Relaxed surfaces of Fe9O10 (P-1)

Miller indices refer to the conventional cell with roughly a = 5.4 Å, b = 6.1 Å, c = 6.9 Å, alpha = 103.3°, beta = 97.4°, gamma = 107.4°. A slab's termination, or an adsorbate's site, needn't be the most stable one. Unless it was free, the lattice is the bulk crystal's, which may come from another functional.

A (1-11) slab (36 Fe and 40 O atoms), relaxed in r2SCAN with the first 32 atoms held:
76
Lattice="8.9115 0 0 -2.3448 11.2993 0 0 0 21.2032" pbc="T T F"
O 2.774 3.7 9.003
O 6.057 9.349 9.003
Fe 4.723 3.202 9.327
O 5.323 5.287 9.317
Fe -0.905 8.852 9.327
O -0.305 10.937 9.317
O 4.578 1.069 9.763
Fe 7.424 4.685 9.825
O -1.05 6.719 9.763
Fe 1.796 10.334 9.825
O 6.706 2.863 10.024
O 1.078 8.512 10.024
Fe 6.72 0.856 10.144
Fe 1.092 6.506 10.144
O 0.469 4.458 10.391
O 3.752 10.107 10.391
O 8.474 0.216 10.813
O 2.846 5.866 10.813
Fe 2.223 3.818 11.059
Fe 5.506 9.467 11.059
O 2.237 1.811 11.179
O 5.52 7.461 11.179
O 4.365 3.605 11.441
Fe 4.802 5.639 11.378
O -1.263 9.255 11.441
Fe -0.826 11.289 11.378
Fe 4.22 1.472 11.876
O 6.903 5.036 11.886
Fe -1.408 7.122 11.876
O 1.275 10.686 11.886
O 6.169 0.974 12.2
O 0.541 6.624 12.2
O 3.149 0.982 7.198
O 6.432 6.631 7.198
Fe 5.972 4.823 7.277
Fe 0.343 10.473 7.277
O 5.607 2.936 7.463
O -0.021 8.586 7.463
Fe 4.978 1.063 7.683
Fe -0.651 6.713 7.684
O 7.916 4.422 7.802
O 2.288 10.072 7.802
O 6.856 0.355 8.065
O 1.228 6.005 8.065
Fe 7.498 2.374 8.204
Fe 1.87 8.024 8.204
O 0.562 1.984 8.399
O 3.846 7.633 8.399
Fe 0.751 3.952 8.473
Fe 4.034 9.602 8.473
Fe 8.783 0.188 8.83
Fe 3.155 5.838 8.83
Fe 2.549 1.646 8.961
Fe 5.832 7.296 8.961
Fe 6.394 3.028 12.242
Fe 0.766 8.678 12.242
Fe 0.16 4.486 12.373
Fe 3.443 10.136 12.373
Fe 8.192 0.722 12.73
Fe 2.564 6.371 12.73
O -0.531 2.69 12.805
O 2.753 8.34 12.804
Fe 1.445 2.3 12.999
Fe 4.728 7.949 12.999
O 2.087 4.319 13.138
O 5.37 9.969 13.138
O 1.027 0.252 13.401
O 4.31 5.902 13.401
Fe 3.965 3.611 13.52
Fe -1.663 9.26 13.52
O 3.336 1.738 13.74
O 6.619 7.388 13.74
Fe 6.255 5.5 13.926
Fe 0.627 11.15 13.926
O 5.794 3.692 14.006
O 0.166 9.342 14.006

A (1-11) slab with OH added as an adsorbate (36 Fe, 1 H and 41 O atoms, net moment 1 μB), relaxed in r2SCAN with the first 38 atoms held:
78
Lattice="8.9115 0 0 -2.3448 11.2993 0 0 0 21.2032" pbc="T T F"
O 3.149 0.982 5.948
O 6.432 6.631 5.948
Fe 5.972 4.823 6.027
Fe 0.343 10.473 6.027
O 5.607 2.936 6.213
O -0.021 8.586 6.213
Fe 4.978 1.063 6.433
Fe -0.651 6.713 6.434
O 7.916 4.422 6.552
O 2.288 10.072 6.552
O 6.856 0.355 6.815
O 1.228 6.005 6.815
Fe 7.498 2.374 6.954
Fe 1.87 8.024 6.954
O 0.562 1.984 7.149
O 3.846 7.633 7.149
Fe 0.751 3.952 7.223
Fe 4.034 9.602 7.223
Fe 8.783 0.188 7.58
Fe 3.155 5.838 7.58
Fe 2.549 1.646 7.711
Fe 5.832 7.296 7.711
O 2.774 3.7 7.753
O 6.057 9.349 7.753
Fe 4.723 3.202 8.077
O 5.323 5.287 8.067
Fe -0.905 8.852 8.077
O -0.305 10.937 8.067
O 4.578 1.069 8.513
O -1.05 6.719 8.513
Fe 7.424 4.685 8.575
Fe 1.796 10.334 8.575
O 6.706 2.863 8.774
O 1.078 8.512 8.774
Fe 6.72 0.856 8.894
Fe 1.092 6.506 8.894
O 0.469 4.458 9.141
O 3.752 10.107 9.141
O 8.522 0.187 9.575
O 2.877 5.83 9.571
O 2.247 1.812 9.819
Fe 2.251 3.806 9.836
O 5.536 7.462 9.84
Fe 5.521 9.469 9.848
Fe 4.858 5.628 10.113
Fe -0.774 11.264 10.102
O 4.447 3.581 10.199
O -1.167 9.21 10.182
Fe 4.322 1.522 10.629
O 7.021 5.09 10.635
Fe -1.352 7.145 10.642
O 1.339 10.771 10.622
Fe 0.823 8.607 10.936
O 6.235 0.985 10.967
Fe 6.48 3.025 10.99
O 0.54 6.538 11.034
Fe 0.187 4.478 11.125
Fe 3.466 10.145 11.257
Fe 8.318 0.691 11.49
Fe 2.59 6.323 11.479
O 2.79 8.262 11.459
O -0.453 2.666 11.557
Fe 1.522 2.268 11.707
Fe 4.765 7.976 11.724
O 2.124 4.314 11.893
O 5.493 9.99 11.889
O 1.242 0.227 12.144
O 4.351 5.884 12.135
Fe 4.025 3.649 12.269
Fe -1.592 9.257 12.263
O 3.385 1.79 12.432
O 6.63 7.4 12.466
Fe 0.873 11.071 12.558
O 5.865 3.697 12.746
Fe 6.3 5.51 12.659
O 0.237 9.291 12.68
O 2.713 10.771 13.121
H 5.503 0.272 13.418

A (1-11) slab with OH added as an adsorbate (36 Fe, 1 H and 41 O atoms, net moment 1 μB), relaxed in r2SCAN with the first 38 atoms held:
78
Lattice="8.9115 0 0 -2.3448 11.2993 0 0 0 21.2032" pbc="T T F"
O 3.149 0.982 5.948
O 6.432 6.631 5.948
Fe 5.972 4.823 6.027
Fe 0.343 10.473 6.027
O 5.607 2.936 6.213
O -0.021 8.586 6.213
Fe 4.978 1.063 6.433
Fe -0.651 6.713 6.434
O 7.916 4.422 6.552
O 2.288 10.072 6.552
O 6.856 0.355 6.815
O 1.228 6.005 6.815
Fe 7.498 2.374 6.954
Fe 1.87 8.024 6.954
O 0.562 1.984 7.149
O 3.846 7.633 7.149
Fe 0.751 3.952 7.223
Fe 4.034 9.602 7.223
Fe 8.783 0.188 7.58
Fe 3.155 5.838 7.58
Fe 2.549 1.646 7.711
Fe 5.832 7.296 7.711
O 2.774 3.7 7.753
O 6.057 9.349 7.753
Fe 4.723 3.202 8.077
O 5.323 5.287 8.067
Fe -0.905 8.852 8.077
O -0.305 10.937 8.067
O 4.578 1.069 8.513
O -1.05 6.719 8.513
Fe 7.424 4.685 8.575
Fe 1.796 10.334 8.575
O 6.706 2.863 8.774
O 1.078 8.512 8.774
Fe 6.72 0.856 8.894
Fe 1.092 6.506 8.894
O 0.469 4.458 9.141
O 3.752 10.107 9.141
O 8.506 0.179 9.57
O 2.89 5.837 9.582
O 2.255 1.81 9.837
Fe 2.237 3.817 9.843
O 5.527 7.461 9.817
Fe 5.534 9.455 9.837
Fe 4.848 5.615 10.101
Fe -0.766 11.273 10.113
O 4.463 3.559 10.184
O -1.183 9.229 10.202
Fe 4.281 1.497 10.645
O 6.97 5.125 10.623
Fe -1.306 7.172 10.624
O 1.394 10.741 10.633
Fe 6.448 2.962 10.947
O 6.171 0.89 11.037
O 0.596 6.623 10.965
Fe 0.852 8.669 10.998
Fe 3.471 10.125 11.125
Fe 0.181 4.511 11.25
Fe 8.222 0.672 11.475
O -0.496 2.611 11.477
Fe 2.666 6.336 11.504
O 2.825 8.312 11.557
Fe 1.483 2.317 11.714
Fe 4.8 7.919 11.704
O 2.202 4.326 11.884
O 5.409 9.961 11.895
O 1.069 0.231 12.138
O 4.511 5.871 12.14
Fe 4.035 3.618 12.264
Fe -1.603 9.296 12.273
O 6.662 7.439 12.422
O 3.349 1.754 12.468
Fe 6.507 5.448 12.55
O 5.862 3.653 12.694
O 0.236 9.356 12.742
Fe 0.677 11.163 12.657
O -0.58 5.059 13.139
H -0.559 4.292 13.719

A (1-11) slab with OH added as an adsorbate (36 Fe, 1 H and 41 O atoms, net moment 1 μB), relaxed in r2SCAN with the first 38 atoms held:
78
Lattice="8.9115 0 0 -2.3448 11.2993 0 0 0 21.2032" pbc="T T F"
O 3.149 0.982 5.948
O 6.432 6.631 5.948
Fe 5.972 4.823 6.027
Fe 0.343 10.473 6.027
O 5.607 2.936 6.213
O -0.021 8.586 6.213
Fe 4.978 1.063 6.433
Fe -0.651 6.713 6.434
O 7.916 4.422 6.552
O 2.288 10.072 6.552
O 6.856 0.355 6.815
O 1.228 6.005 6.815
Fe 7.498 2.374 6.954
Fe 1.87 8.024 6.954
O 0.562 1.984 7.149
O 3.846 7.633 7.149
Fe 0.751 3.952 7.223
Fe 4.034 9.602 7.223
Fe 8.783 0.188 7.58
Fe 3.155 5.838 7.58
Fe 2.549 1.646 7.711
Fe 5.832 7.296 7.711
O 2.774 3.7 7.753
O 6.057 9.349 7.753
Fe 4.723 3.202 8.077
O 5.323 5.287 8.067
Fe -0.905 8.852 8.077
O -0.305 10.937 8.067
O 4.578 1.069 8.513
O -1.05 6.719 8.513
Fe 7.424 4.685 8.575
Fe 1.796 10.334 8.575
O 6.706 2.863 8.774
O 1.078 8.512 8.774
Fe 6.72 0.856 8.894
Fe 1.092 6.506 8.894
O 0.469 4.458 9.141
O 3.752 10.107 9.141
O 8.515 0.193 9.578
O 2.873 5.831 9.572
O 2.244 1.812 9.82
Fe 2.244 3.803 9.838
O 5.53 7.458 9.829
Fe 5.506 9.464 9.824
Fe 4.861 5.613 10.111
Fe -0.781 11.264 10.105
O 4.442 3.583 10.197
O -1.181 9.207 10.176
Fe 4.309 1.536 10.624
O 7.024 5.092 10.635
Fe -1.351 7.145 10.641
O 1.343 10.778 10.628
Fe 0.809 8.611 10.943
O 6.213 0.976 10.972
Fe 6.471 3.024 11.001
O 0.542 6.542 11.039
Fe 0.182 4.488 11.13
Fe 3.395 10.21 11.3
Fe 8.292 0.7 11.49
Fe 2.594 6.342 11.467
O 2.779 8.29 11.478
O -0.463 2.68 11.559
Fe 1.504 2.238 11.71
Fe 4.753 7.949 11.688
O 5.45 9.963 11.839
O 2.118 4.298 11.885
O 4.343 5.894 12.142
O 1.198 0.201 12.151
Fe 4.009 3.636 12.276
Fe -1.612 9.284 12.254
O 3.364 1.77 12.423
O 6.625 7.412 12.456
Fe 0.885 11.078 12.57
O 5.849 3.711 12.739
Fe 6.291 5.52 12.653
O 0.222 9.293 12.685
O 2.713 10.726 13.199
H 2.782 10.001 13.826

A (1-11) slab (36 Fe and 40 O atoms), relaxed in r2SCAN with the first 38 atoms held:
76
Lattice="8.9115 0 0 -2.3448 11.2993 0 0 0 21.2032" pbc="T T F"
O 3.149 0.982 5.948
O 6.432 6.631 5.948
Fe 5.972 4.823 6.027
Fe 0.343 10.473 6.027
O 5.607 2.936 6.213
O -0.021 8.586 6.213
Fe 4.978 1.063 6.433
Fe -0.651 6.713 6.434
O 7.916 4.422 6.552
O 2.288 10.072 6.552
O 6.856 0.355 6.815
O 1.228 6.005 6.815
Fe 7.498 2.374 6.954
Fe 1.87 8.024 6.954
O 0.562 1.984 7.149
O 3.846 7.633 7.149
Fe 0.751 3.952 7.223
Fe 4.034 9.602 7.223
Fe 8.783 0.188 7.58
Fe 3.155 5.838 7.58
Fe 2.549 1.646 7.711
Fe 5.832 7.296 7.711
O 2.774 3.7 7.753
O 6.057 9.349 7.753
Fe 4.723 3.202 8.077
O 5.323 5.287 8.067
Fe -0.905 8.852 8.077
O -0.305 10.937 8.067
O 4.578 1.069 8.513
O -1.05 6.719 8.513
Fe 7.424 4.685 8.575
Fe 1.796 10.334 8.575
O 6.706 2.863 8.774
O 1.078 8.512 8.774
Fe 6.72 0.856 8.894
Fe 1.092 6.506 8.894
O 0.469 4.458 9.141
O 3.752 10.107 9.141
O 8.51 0.188 9.582
O 2.879 5.836 9.581
O 2.256 1.808 9.837
Fe 2.255 3.811 9.844
O 5.534 7.459 9.835
Fe 5.544 9.462 9.843
Fe 4.865 5.617 10.115
Fe -0.758 11.264 10.113
O 4.448 3.571 10.199
O -1.178 9.217 10.199
O 7.022 5.101 10.633
O 1.396 10.75 10.631
Fe 4.298 1.504 10.659
Fe -1.335 7.154 10.655
O 6.19 0.923 11.042
Fe 6.453 3.023 10.991
O 0.557 6.573 11.041
Fe 0.825 8.673 10.993
Fe 0.2 4.483 11.123
Fe 3.489 10.132 11.121
Fe 8.227 0.708 11.484
O -0.488 2.678 11.542
Fe 2.593 6.359 11.482
O 2.794 8.326 11.534
Fe 1.492 2.292 11.707
Fe 4.773 7.945 11.711
O 2.135 4.31 11.903
O 5.422 9.959 11.903
O 1.076 0.248 12.132
O 4.353 5.901 12.136
Fe 4.018 3.637 12.283
Fe -1.605 9.286 12.282
O 3.361 1.759 12.473
O 6.645 7.408 12.467
O 5.855 3.705 12.745
Fe 6.301 5.513 12.652
O 0.233 9.355 12.748
Fe 0.68 11.163 12.654

A (10-3) slab with H2O added as an adsorbate (36 Fe, 2 H and 41 O atoms, net moment 24 μB), relaxed in r2SCAN+U with the first 19 atoms held:
79
Lattice="6.1003 0 0 -0.2647 15.0942 0 0 0 20.9468" pbc="T T F"
O 1.599 4.383 5.794
Fe 2.995 2.847 5.947
Fe 5.812 8.969 5.911
O 1.186 10.39 5.896
Fe 0.047 0.056 5.955
O 1.273 1.61 5.978
O 4.707 4.578 5.954
Fe -0.01 5.99 6.015
O 1.315 7.409 5.96
O 4.269 7.653 6.049
Fe 2.729 9.031 5.979
Fe 2.973 12.218 6.011
O 4.691 13.503 6.035
O 4.661 1.74 6.083
Fe 2.925 5.903 6.057
O 4.366 10.721 6.056
Fe -0.111 11.985 6.148
O 1.325 13.284 6.064
Fe 0.056 3.142 6.204
O -0.134 8.975 8.04
Fe 4.578 1.445 8.076
Fe 1.586 1.597 8.133
O 3.176 2.906 8.128
O 5.999 2.959 8.143
Fe 4.46 4.525 8.128
O 2.898 9.006 8.122
O -0.188 12.016 8.107
Fe 4.349 13.638 8.058
Fe 1.362 13.662 8.087
O 5.77 6.138 8.194
O 2.999 6.181 8.185
Fe 1.345 7.443 8.155
Fe 4.447 7.673 8.24
Fe 1.305 10.47 8.171
Fe 4.401 10.485 8.21
O 2.779 12.001 8.205
O 0.039 0.114 8.251
O 3.15 0.082 8.342
O 4.365 13.486 10.134
Fe 2.975 5.984 10.209
Fe -0.025 6.091 10.25
O 4.358 7.471 10.238
O 4.2 10.639 10.246
O 1.352 13.531 10.222
O 1.488 1.582 10.333
O 4.618 1.66 10.263
Fe 3.03 3.023 10.297
Fe 0.028 3.192 10.251
O 4.473 4.605 10.296
O 1.613 7.432 10.306
Fe 2.853 9.058 10.309
O 1.362 10.677 10.284
Fe 5.858 12.058 10.309
Fe 2.855 12.165 10.32
O 1.6 4.525 10.389
Fe 2.853 15.069 10.397
Fe 5.822 15.063 10.423
Fe 1.266 10.45 12.225
Fe 1.472 1.655 12.297
O 0.005 6.174 12.349
Fe 4.49 7.701 12.348
O 2.785 11.844 12.319
O 2.768 0.126 12.384
O 3.155 5.971 12.408
Fe 1.315 7.622 12.44
Fe 4.433 10.717 12.439
O 0.046 11.957 12.446
O 6.074 0.4 12.453
Fe 4.446 1.465 12.489
O 3.057 2.916 12.541
O 0.131 3.251 12.524
Fe 1.62 4.641 12.532
Fe 4.669 4.573 12.453
O 2.712 9.032 12.493
O 5.838 9.183 12.649
Fe 1.413 13.483 12.575
H -0.057 14.625 13.959
O 0.478 13.995 14.506
H -0.102 13.232 14.626

A (10-3) slab with H2O added as an adsorbate (36 Fe, 2 H and 41 O atoms, net moment 24 μB), relaxed in r2SCAN+U with the first 19 atoms held:
79
Lattice="6.1003 0 0 -0.2647 15.0942 0 0 0 20.9468" pbc="T T F"
O 1.599 4.383 5.794
Fe 2.995 2.847 5.947
Fe 5.812 8.969 5.911
O 1.186 10.39 5.896
Fe 0.047 0.056 5.955
O 1.273 1.61 5.978
O 4.707 4.578 5.954
Fe -0.01 5.99 6.015
O 1.315 7.409 5.96
O 4.269 7.653 6.049
Fe 2.729 9.031 5.979
Fe 2.973 12.218 6.011
O 4.691 13.503 6.035
O 4.661 1.74 6.083
Fe 2.925 5.903 6.057
O 4.366 10.721 6.056
Fe -0.111 11.985 6.148
O 1.325 13.284 6.064
Fe 0.056 3.142 6.204
O -0.125 8.969 8.037
Fe 4.581 1.439 8.075
Fe 1.579 1.581 8.125
O 3.17 2.902 8.14
O 5.998 2.959 8.148
Fe 4.456 4.517 8.125
O 2.906 9.001 8.12
O -0.19 12.019 8.141
Fe 1.365 13.679 8.076
Fe 4.347 13.656 8.057
O 0.036 0.125 8.178
O 5.773 6.129 8.191
O 3 6.174 8.179
Fe 1.348 7.442 8.154
Fe 4.454 7.669 8.233
Fe 1.315 10.472 8.168
Fe 4.414 10.477 8.202
O 2.81 11.999 8.189
O 3.148 0.099 8.346
O 1.375 13.51 10.144
O 4.369 13.571 10.149
Fe 2.977 5.964 10.194
Fe -0.021 6.076 10.237
O 4.364 7.454 10.231
O 4.24 10.656 10.23
O 4.6 1.647 10.295
Fe 3.001 2.992 10.289
Fe 0.004 3.181 10.258
O 4.459 4.586 10.295
O 1.624 7.415 10.3
Fe 2.891 9.042 10.296
O 1.455 10.623 10.253
Fe 2.876 12.168 10.283
O 1.401 1.502 10.366
O 1.594 4.496 10.381
Fe -0.199 12.076 10.355
Fe 5.796 15.015 10.409
Fe 2.808 15.054 10.427
Fe 1.297 10.409 12.174
Fe 1.465 1.674 12.324
O 0.011 6.168 12.336
Fe 4.508 7.68 12.335
O 2.826 11.839 12.303
O 2.74 0.14 12.414
Fe 4.664 4.581 12.449
O 3.149 5.97 12.403
Fe 1.347 7.605 12.43
Fe 4.466 10.68 12.407
O 0.088 11.914 12.351
Fe 4.382 1.502 12.518
O 3.011 2.942 12.534
O 0.114 3.256 12.517
Fe 1.605 4.649 12.525
O 2.752 9.017 12.485
O 6.012 0.468 12.596
O 5.865 9.158 12.62
Fe 1.594 13.366 12.863
H -0.089 14.89 13.431
O 0.528 14.115 14.331
H -0.095 13.493 14.712

A (10-3) slab with H2O added as an adsorbate (36 Fe, 2 H and 41 O atoms, net moment 24 μB), relaxed in r2SCAN+U with the first 19 atoms held:
79
Lattice="6.1003 0 0 -0.2647 15.0942 0 0 0 20.9468" pbc="T T F"
O 1.599 4.383 5.794
Fe 2.995 2.847 5.947
Fe 5.812 8.969 5.911
O 1.186 10.39 5.896
Fe 0.047 0.056 5.955
O 1.273 1.61 5.978
O 4.707 4.578 5.954
Fe -0.01 5.99 6.015
O 1.315 7.409 5.96
O 4.269 7.653 6.049
Fe 2.729 9.031 5.979
Fe 2.973 12.218 6.011
O 4.691 13.503 6.035
O 4.661 1.74 6.083
Fe 2.925 5.903 6.057
O 4.366 10.721 6.056
Fe -0.111 11.985 6.148
O 1.325 13.284 6.064
Fe 0.056 3.142 6.204
O -0.134 8.976 8.041
Fe 4.579 1.445 8.077
Fe 1.587 1.596 8.132
O 3.177 2.907 8.126
O 6.001 2.958 8.143
Fe 4.461 4.525 8.128
O 2.897 9.006 8.122
O -0.187 12.016 8.107
Fe 4.349 13.638 8.058
Fe 1.363 13.662 8.088
O 5.77 6.138 8.194
O 2.999 6.181 8.184
Fe 1.345 7.443 8.155
Fe 4.447 7.673 8.24
Fe 1.305 10.47 8.171
Fe 4.401 10.485 8.21
O 2.779 11.999 8.205
O 0.041 0.113 8.251
O 3.151 0.08 8.344
O 4.365 13.485 10.136
Fe 2.976 5.983 10.208
Fe -0.025 6.09 10.249
O 4.357 7.471 10.238
O 4.199 10.637 10.246
O 1.354 13.531 10.226
O 1.493 1.583 10.33
O 4.62 1.66 10.259
Fe 3.031 3.025 10.293
Fe 0.028 3.191 10.25
O 4.475 4.605 10.296
O 1.612 7.432 10.306
Fe 2.852 9.057 10.308
O 1.361 10.677 10.284
Fe 5.856 12.06 10.313
Fe 2.854 12.163 10.32
O 1.6 4.525 10.389
Fe 2.856 15.069 10.398
Fe 5.827 15.062 10.42
Fe 1.263 10.447 12.224
Fe 1.473 1.656 12.295
O 0.004 6.173 12.349
Fe 4.49 7.694 12.346
O 2.782 11.843 12.321
O 2.772 0.125 12.386
O 6.075 0.406 12.441
O 3.156 5.971 12.408
Fe 1.316 7.62 12.439
Fe 4.424 10.704 12.439
O 0.04 11.948 12.449
Fe 4.449 1.47 12.488
O 3.059 2.915 12.538
O 0.132 3.251 12.522
Fe 1.622 4.64 12.533
Fe 4.671 4.573 12.454
O 2.712 9.03 12.491
O 5.836 9.177 12.645
Fe 1.421 13.489 12.583
H -0.126 14.563 13.928
H -0.199 13.101 14.398
O 0.358 13.889 14.466

A (10-3) slab with H2O added as an adsorbate (36 Fe, 2 H and 41 O atoms, net moment 24 μB), relaxed in r2SCAN+U with the first 19 atoms held:
79
Lattice="6.1003 0 0 -0.2647 15.0942 0 0 0 20.9468" pbc="T T F"
O 1.599 4.383 5.794
Fe 2.995 2.847 5.947
Fe 5.812 8.969 5.911
O 1.186 10.39 5.896
Fe 0.047 0.056 5.955
O 1.273 1.61 5.978
O 4.707 4.578 5.954
Fe -0.01 5.99 6.015
O 1.315 7.409 5.96
O 4.269 7.653 6.049
Fe 2.729 9.031 5.979
Fe 2.973 12.218 6.011
O 4.691 13.503 6.035
O 4.661 1.74 6.083
Fe 2.925 5.903 6.057
O 4.366 10.721 6.056
Fe -0.111 11.985 6.148
O 1.325 13.284 6.064
Fe 0.056 3.142 6.204
O -0.137 8.975 8.044
Fe 4.581 1.452 8.075
Fe 1.6 1.601 8.128
O 3.184 2.911 8.131
O 6.007 2.962 8.141
Fe 4.465 4.527 8.132
O 2.896 9.003 8.126
O -0.191 12.012 8.104
Fe 4.344 13.633 8.055
Fe 1.369 13.665 8.083
O 0.046 0.116 8.23
O 5.771 6.14 8.199
O 3 6.18 8.19
Fe 1.346 7.44 8.157
Fe 4.446 7.672 8.247
Fe 1.301 10.468 8.175
Fe 4.393 10.484 8.211
O 2.77 11.997 8.211
O 3.16 0.08 8.351
O 4.36 13.475 10.128
Fe 2.977 5.977 10.216
O 4.356 7.469 10.247
O 1.342 13.542 10.211
O 1.533 1.578 10.319
O 4.647 1.657 10.253
Fe 3.057 3.011 10.313
Fe 0.044 3.178 10.251
O 4.484 4.602 10.301
Fe -0.023 6.084 10.257
O 1.611 7.427 10.312
Fe 2.841 9.056 10.316
O 4.184 10.635 10.252
O 1.344 10.684 10.296
Fe 5.843 12.048 10.295
Fe 2.846 12.162 10.335
O 1.607 4.515 10.398
Fe 2.89 15.07 10.414
Fe 5.824 15.082 10.366
Fe 1.253 10.472 12.241
Fe 1.508 1.628 12.284
Fe 4.486 7.704 12.349
O 2.75 11.856 12.324
O 2.77 0.059 12.416
O 0.074 0.291 12.373
O 3.157 5.956 12.413
O 0.009 6.159 12.361
Fe 1.305 7.62 12.445
Fe 1.216 13.566 12.435
O 3.094 2.884 12.526
O 0.139 3.198 12.527
Fe 1.629 4.615 12.535
Fe 4.675 4.558 12.457
O 2.693 9.035 12.494
Fe 4.404 10.736 12.457
O 0.012 11.986 12.457
Fe 4.552 1.461 12.594
O 5.82 9.202 12.649
H 3.353 15.07 14.087
O 4.275 0.495 14.598
H 4.794 15.029 14.632

A (10-3) slab with NH3 added as an adsorbate (36 Fe, 3 H, 1 N and 40 O atoms, net moment 24 μB), relaxed in r2SCAN+U with the first 19 atoms held:
80
Lattice="6.1003 0 0 -0.2647 15.0942 0 0 0 20.9468" pbc="T T F"
O 1.599 4.383 5.794
Fe 2.995 2.847 5.947
Fe 5.812 8.969 5.911
O 1.186 10.39 5.896
Fe 0.047 0.056 5.955
O 1.273 1.61 5.978
O 4.707 4.578 5.954
Fe -0.01 5.99 6.015
O 1.315 7.409 5.96
O 4.269 7.653 6.049
Fe 2.729 9.031 5.979
Fe 2.973 12.218 6.011
O 4.691 13.503 6.035
O 4.661 1.74 6.083
Fe 2.925 5.903 6.057
O 4.366 10.721 6.056
Fe -0.111 11.985 6.148
O 1.325 13.284 6.064
Fe 0.056 3.142 6.204
O -0.137 8.975 8.041
Fe 4.577 1.456 8.076
Fe 1.595 1.606 8.125
O 3.179 2.912 8.134
O 6.003 2.962 8.144
Fe 4.463 4.529 8.129
O 2.898 9.006 8.125
O -0.19 12.012 8.105
Fe 4.344 13.634 8.051
Fe 1.366 13.665 8.079
O 0.042 0.118 8.229
O 5.775 6.138 8.2
O 3.002 6.179 8.198
Fe 1.35 7.438 8.158
Fe 4.446 7.666 8.247
Fe 1.301 10.465 8.175
Fe 4.397 10.485 8.21
O 2.77 11.999 8.211
O 3.154 0.081 8.336
O 4.36 13.48 10.123
Fe 2.977 5.982 10.245
O 4.362 7.48 10.237
O 1.337 13.543 10.211
O 1.522 1.584 10.31
O 4.633 1.655 10.257
Fe 3.041 3.028 10.323
Fe 0.049 3.192 10.254
O 4.482 4.601 10.289
Fe -0.022 6.084 10.262
O 1.615 7.433 10.313
Fe 2.849 9.063 10.314
O 4.189 10.642 10.252
O 1.348 10.689 10.296
Fe 5.847 12.056 10.297
Fe 2.849 12.169 10.328
O 1.61 4.527 10.439
Fe 2.869 15.068 10.388
Fe 5.826 15.074 10.362
Fe 1.266 10.495 12.241
Fe 1.492 1.641 12.275
Fe 4.469 7.705 12.345
O 2.762 11.865 12.322
O 2.781 0.091 12.386
O 0.053 0.3 12.382
Fe 4.683 4.539 12.427
O 3.205 5.982 12.398
O -0.001 6.18 12.36
Fe 1.263 7.661 12.413
Fe 4.511 1.382 12.483
O 0.117 3.184 12.513
O 2.675 9.043 12.505
Fe 4.422 10.759 12.455
O 0.033 12.004 12.458
Fe 1.257 13.583 12.458
O 3.112 2.855 12.559
Fe 1.632 4.639 12.641
O 5.816 9.212 12.66
N 1.648 4.719 14.849
H 2.288 5.446 15.148
H 0.739 4.94 15.238
H 1.957 3.841 15.252

A (10-3) slab with NH3 added as an adsorbate (36 Fe, 3 H, 1 N and 40 O atoms, net moment 24 μB), relaxed in r2SCAN+U with the first 19 atoms held:
80
Lattice="6.1003 0 0 -0.2647 15.0942 0 0 0 20.9468" pbc="T T F"
O 1.599 4.383 5.794
Fe 2.995 2.847 5.947
Fe 5.812 8.969 5.911
O 1.186 10.39 5.896
Fe 0.047 0.056 5.955
O 1.273 1.61 5.978
O 4.707 4.578 5.954
Fe -0.01 5.99 6.015
O 1.315 7.409 5.96
O 4.269 7.653 6.049
Fe 2.729 9.031 5.979
Fe 2.973 12.218 6.011
O 4.691 13.503 6.035
O 4.661 1.74 6.083
Fe 2.925 5.903 6.057
O 4.366 10.721 6.056
Fe -0.111 11.985 6.148
O 1.325 13.284 6.064
Fe 0.056 3.142 6.204
O -0.137 8.975 8.042
Fe 4.579 1.453 8.071
Fe 1.595 1.61 8.13
O 3.185 2.912 8.134
O 6.001 2.96 8.145
Fe 4.467 4.529 8.143
O 2.896 9.004 8.123
O -0.19 12.012 8.104
Fe 4.344 13.632 8.052
Fe 1.364 13.663 8.078
O 0.041 0.116 8.231
O 5.774 6.139 8.203
O 3.007 6.179 8.19
Fe 1.35 7.435 8.158
Fe 4.449 7.67 8.243
Fe 1.301 10.465 8.173
Fe 4.396 10.483 8.21
O 2.769 11.998 8.211
O 3.154 0.082 8.334
O 4.356 13.478 10.123
Fe 2.988 5.981 10.226
O 4.362 7.478 10.243
O 1.333 13.54 10.21
O 1.519 1.58 10.314
O 4.636 1.651 10.264
Fe 3.056 3.023 10.319
Fe 0.036 3.188 10.261
O 4.487 4.606 10.333
Fe -0.024 6.08 10.268
O 1.615 7.433 10.303
Fe 2.842 9.06 10.311
O 4.189 10.639 10.252
O 1.348 10.685 10.294
Fe 5.846 12.05 10.297
Fe 2.848 12.162 10.329
O 1.609 4.516 10.386
Fe 2.861 15.063 10.382
Fe 5.826 15.07 10.364
Fe 1.263 10.471 12.239
Fe 1.489 1.628 12.28
Fe 4.505 7.739 12.326
O 2.758 11.863 12.322
O 2.777 0.076 12.388
O 0.04 0.304 12.388
O 3.11 5.989 12.398
O 0.009 6.187 12.36
Fe 1.34 7.61 12.435
Fe 4.486 1.351 12.477
O 0.193 3.199 12.531
Fe 1.629 4.621 12.506
O 2.71 9.043 12.498
Fe 4.421 10.767 12.458
O 0.034 11.997 12.456
Fe 1.266 13.561 12.459
O 3.1 2.84 12.556
Fe 4.66 4.558 12.571
O 5.834 9.22 12.663
N 4.699 4.574 14.779
H 5.304 3.814 15.068
H 5.082 5.439 15.143
H 3.792 4.425 15.205
